Relaxed structures: I41/amd BaCu2O2(001) on F-43m InP(100)

1 cell of BaCu2O2(001) on 2 of InP(100), with [010] along [001]; the film is strained by +3.4% and +3.4% in the plane and −2.5% along its normal. The learned potential PET-MAD placed the film on the substrate, for up to three pairs of terminations. DFT then relaxed up to 6 Å on each side of the interface, with the rest of the substrate held and the rest of the film rigid, and the same atoms of each slab alone.

The interface (8 Ba, 16 Cu, 16 In, 16 O and 16 P atoms), relaxed in r2SCAN+rVV10:
72
Lattice="4.162 4.162 0 -4.162 4.162 0 0 0 56" pbc="T T F"
In -0.001 0.005 7.427
P 0.001 2.387 7.635
P 0.001 5.946 7.633
In -2.08 6.242 9.188
In 2.078 6.242 9.189
P -2.088 4.161 10.676
P 2.088 4.16 10.676
In 0 0 12.139
In 0 4.162 12.139
P 0 2.081 13.611
P 0 6.243 13.611
In -2.081 2.081 15.082
In 2.081 2.081 15.082
P -2.081 4.162 16.554
P 2.081 4.162 16.554
In 0 0 18.026
In 0 4.162 18.026
P 0 2.081 19.497
P 0 6.243 19.497
In -2.081 2.081 20.968
In 2.081 2.081 20.968
P -2.081 4.162 22.44
P 2.081 4.162 22.44
In 0 0 23.911
In 0 4.162 23.911
P -0.018 2.092 25.383
P 0.023 6.232 25.381
In -2.076 6.234 26.806
In 2.081 6.242 26.89
P 2.31 4.118 28.338
P -2.302 4.206 28.375
In 0.013 4.066 29.302
Cu -0.009 8.247 29.585
O 0.098 3.751 31.288
Ba -2.139 6.15 31.371
O -0.054 8.139 31.534
Cu 3.098 5.024 32.645
Cu 1.001 7.138 32.63
O 2.053 6.096 33.67
Ba -0.061 4.032 33.774
O -2.129 6.088 33.909
Cu -3.17 5.032 34.986
Cu -1.076 7.129 34.988
O -0.028 8.149 36.089
Ba 2.052 6.071 36.221
O -0.027 3.989 36.354
Cu 1.013 2.95 37.445
Cu -1.067 5.03 37.443
O -2.107 6.071 38.531
Ba -0.03 8.153 38.665
O 2.048 6.073 38.797
Cu -1.072 2.949 39.886
Cu 1.01 5.029 39.886
O -0.028 3.987 40.976
Ba -2.11 6.071 41.109
O -0.028 8.151 41.242
Cu 3.095 5.03 42.331
Cu 1.013 7.112 42.332
O 2.054 6.071 43.419
Ba -0.03 3.991 43.553
O -2.114 6.073 43.684
Cu -3.13 5.026 44.809
Cu -1.065 7.094 44.814
O -0.011 8.143 45.909
O 0.107 4.051 46.044
Ba 2.073 6.025 46.014
Cu -1.027 5.104 47.035
Cu 1.146 2.934 47.055
O -1.978 6.148 48.171
Cu -0.724 3.147 48.491
O 1.87 6.434 48.561
Ba 0.018 8.05 48.582

The strained slab of I41/amd BaCu2O2(001) alone (8 Ba, 16 Cu and 16 O atoms), relaxed in r2SCAN+rVV10:
40
Lattice="4.162 4.162 0 -4.162 4.162 0 0 0 30.72" pbc="T T F"
O 0.297 3.829 6.676
Cu 1.225 5.353 6.737
Ba -2.215 6.107 6.699
O -4.103 4.12 7.07
Cu 3.164 5.074 8.19
Cu 1.011 7.229 8.162
Ba -0.087 3.999 9.24
O 2.105 6.192 9.187
O -2.132 6.088 9.343
Cu -3.174 5.03 10.44
Cu -1.079 7.124 10.439
O -0.031 8.138 11.561
Ba 2.05 6.06 11.694
O -0.03 3.978 11.827
Cu 1.01 2.939 12.918
Cu -1.07 5.02 12.916
O -2.11 6.061 14.004
Ba -0.033 8.142 14.138
O 2.046 6.062 14.269
Cu -1.074 2.939 15.359
Cu 1.007 5.018 15.358
O -0.031 3.976 16.449
Ba -2.112 6.06 16.581
O -0.03 8.14 16.714
Cu 3.092 5.019 17.803
Cu 1.01 7.101 17.805
O 2.052 6.061 18.891
Ba -0.033 3.98 19.026
O -2.117 6.063 19.157
Cu -3.133 5.015 20.282
Cu -1.067 7.083 20.287
O -0.013 8.133 21.382
O 0.105 4.04 21.516
Ba 2.07 6.014 21.487
Cu 1.143 2.924 22.527
Cu -1.03 5.093 22.508
O -1.981 6.137 23.644
Cu -0.727 3.136 23.964
O 1.867 6.423 24.033
Ba 0.015 8.04 24.055

The interface (8 Ba, 16 Cu, 16 In, 16 O and 16 P atoms), relaxed in r2SCAN+rVV10:
72
Lattice="4.162 4.162 0 -4.162 4.162 0 0 0 56" pbc="T T F"
P 0.004 6.188 6.709
In -1.606 6.25 8.531
In 1.603 6.253 8.542
P -2.086 4.17 9.943
P 2.081 4.167 9.94
In -0.003 0.025 11.438
In -0.002 4.137 11.434
P 0 2.081 12.902
P 0 6.243 12.902
In -2.081 2.081 14.374
In 2.081 2.081 14.374
P -2.081 4.162 15.845
P 2.081 4.162 15.845
In 0 0 17.317
In 0 4.162 17.317
P 0 2.081 18.788
P 0 6.243 18.788
In -2.081 2.081 20.26
In 2.081 2.081 20.26
P -2.081 4.162 21.731
P 2.081 4.162 21.731
In 0 0 23.203
In 0 4.162 23.203
P 0 2.081 24.674
P 0 6.243 24.674
In -2.095 6.207 26.127
In -2.069 2.096 26.172
P 2.085 4.116 27.584
P -2.087 4.182 27.663
In 0.059 4.373 29.111
In -0.061 8.164 29.139
P -0.728 2.151 30.549
Cu 1.147 6.244 30.674
O 0.002 2.306 31.988
Ba -1.963 4.99 31.962
O 0.094 6.743 32.335
Cu 1.191 5.798 33.415
Cu 3.347 3.684 33.456
O 2.314 4.81 34.428
Ba 0.113 2.742 34.516
O -1.949 4.78 34.587
Cu -3.003 3.732 35.676
Cu -0.902 5.83 35.681
O 0.134 6.857 36.804
Ba 2.214 4.778 36.937
O 0.135 2.697 37.07
Cu 1.175 1.658 38.161
Cu -0.905 3.738 38.159
O -1.946 4.779 39.247
Ba 0.132 6.861 39.381
O 2.21 4.781 39.513
Cu -0.91 1.657 40.602
Cu 1.172 3.736 40.602
O 0.134 2.695 41.692
Ba -1.948 4.778 41.825
O 0.135 6.859 41.958
Cu 3.257 3.738 43.046
Cu 1.175 5.82 43.048
O 2.216 4.779 44.135
Ba 0.132 2.699 44.269
O -1.952 4.781 44.4
Cu -2.968 3.733 45.525
Cu -0.903 5.801 45.53
O 0.151 6.851 46.625
Ba 2.235 4.733 46.73
O 0.27 2.758 46.759
Cu 1.308 1.642 47.77
Cu -0.865 3.812 47.751
O -1.816 4.856 48.887
Cu -0.562 1.854 49.207
O 2.032 5.141 49.276
Ba 0.18 6.758 49.298
